Relaxed structures from a DFT study of MoF6 adsorbed on 4H-SiC(0001), with one OH on each top Si atom

They can include metastable forms and reference structures, such as a clean host or a free molecule. Learned potentials proposed many of the starting structures, and made any amorphous part.

A slab (C48F6H24MoO12Si48), relaxed in r2SCAN+rVV10 with the first 36 atoms held:
139
Lattice="10.6518 0 0 -5.3259 9.2248 0 0 0 32" pbc="T T F"
H 0 0 5
H 5.326 0 5
H 2.663 1.538 5
H 7.989 1.538 5
H 0 3.075 5
H 5.326 3.075 5
H -2.663 4.613 5
H 2.663 4.613 5
H 0 6.15 5
H 5.326 6.15 5
H -2.663 7.688 5
H 2.663 7.688 5
C 0 0 6.098
C 5.326 0 6.098
C 2.663 1.537 6.098
C 7.989 1.537 6.098
C 0 3.075 6.098
C 5.326 3.075 6.098
C -2.663 4.612 6.098
C 2.663 4.612 6.098
C 0 6.15 6.098
C 5.326 6.15 6.098
C -2.663 7.687 6.098
C 2.663 7.687 6.098
Si 3.551 0 6.729
Si 8.877 0 6.729
Si 0.888 1.537 6.729
Si 6.213 1.537 6.729
Si -1.775 3.075 6.729
Si 3.551 3.075 6.729
Si 0.888 4.612 6.729
Si 6.213 4.612 6.729
Si -1.775 6.15 6.729
Si 3.551 6.15 6.729
Si -4.438 7.687 6.729
Si 0.888 7.687 6.729
C 3.55 0.001 8.616
C 8.876 0.001 8.616
C 0.887 1.536 8.616
C 6.213 1.536 8.616
C -1.776 3.076 8.616
C 3.55 3.076 8.616
C 0.887 4.611 8.616
C 6.213 4.611 8.616
C -1.776 6.151 8.616
C 3.55 6.151 8.616
C 0.887 7.686 8.616
C 6.213 7.686 8.616
Si 2.662 1.539 9.247
Si 7.988 1.539 9.247
Si -0.001 3.073 9.247
Si 5.325 3.073 9.247
Si -2.664 4.614 9.247
Si 2.662 4.614 9.247
Si -0.001 6.148 9.247
Si 5.325 6.148 9.247
Si -2.663 7.689 9.247
Si 2.662 7.689 9.247
Si -0.001 9.223 9.248
Si 5.325 9.223 9.247
C 2.663 1.542 11.13
C 7.989 1.541 11.128
C 0 3.07 11.129
C 5.325 3.07 11.129
C -2.663 4.616 11.129
C 2.663 4.617 11.129
C 0 6.145 11.129
C 5.325 6.145 11.128
C -2.663 7.692 11.129
C 2.662 7.692 11.129
C 0 9.22 11.13
C 5.326 9.22 11.128
Si 1.775 0.006 11.766
Si 7.101 0.006 11.766
Si 4.438 1.531 11.767
Si 9.764 1.531 11.765
Si 1.775 3.081 11.766
Si 7.101 3.08 11.765
Si -0.888 4.606 11.766
Si 4.438 4.606 11.766
Si -3.551 6.157 11.764
Si 1.775 6.156 11.766
Si -0.888 7.68 11.767
Si 4.438 7.681 11.765
C 1.781 0.016 13.657
C 7.106 0.017 13.657
C 4.443 1.52 13.657
C 9.77 1.52 13.653
C 1.78 3.092 13.656
C 7.106 3.09 13.654
C -0.883 4.595 13.656
C 4.443 4.595 13.655
C -3.546 6.167 13.652
C 1.78 6.166 13.655
C -0.882 7.669 13.658
C 4.443 7.67 13.654
Si 2.675 1.557 14.268
Si 8.002 1.558 14.267
Si 0.011 3.054 14.267
Si 5.338 3.055 14.269
Si -2.654 4.632 14.263
Si 2.675 4.632 14.268
Si 0.013 6.128 14.27
Si 5.337 6.13 14.264
Si -2.651 7.705 14.268
Si 2.675 7.706 14.267
Si -5.314 9.205 14.267
Si 0.012 9.205 14.269
O 2.78 1.631 15.915
O 8.125 1.632 15.911
O 0.114 2.98 15.914
O 5.443 2.985 15.915
O -2.565 4.707 15.907
O 2.78 4.707 15.914
O 0.136 6.054 15.914
O 5.45 6.061 15.91
O -2.542 7.773 15.915
O 2.782 7.782 15.913
O -5.209 9.13 15.913
O 0.117 9.129 15.915
H 1.982 1.99 16.333
H -0.684 2.615 16.327
H 4.649 2.618 16.334
H 1.983 5.071 16.329
H 7.3 5.105 16.314
H 4.661 5.697 16.339
H -3.345 8.109 16.341
H 1.983 8.139 16.332
H -0.68 8.767 16.333
H 4.642 8.775 16.331
H 7.351 2.009 16.355
H -0.636 5.675 16.36
F -0.999 4.74 18.423
F 7.679 3.032 18.462
F 7.193 5.58 18.51
Mo -2.439 4.432 19.524
F -1.42 3.28 20.519
F 6.781 4.134 20.624
F -1.915 5.832 20.579
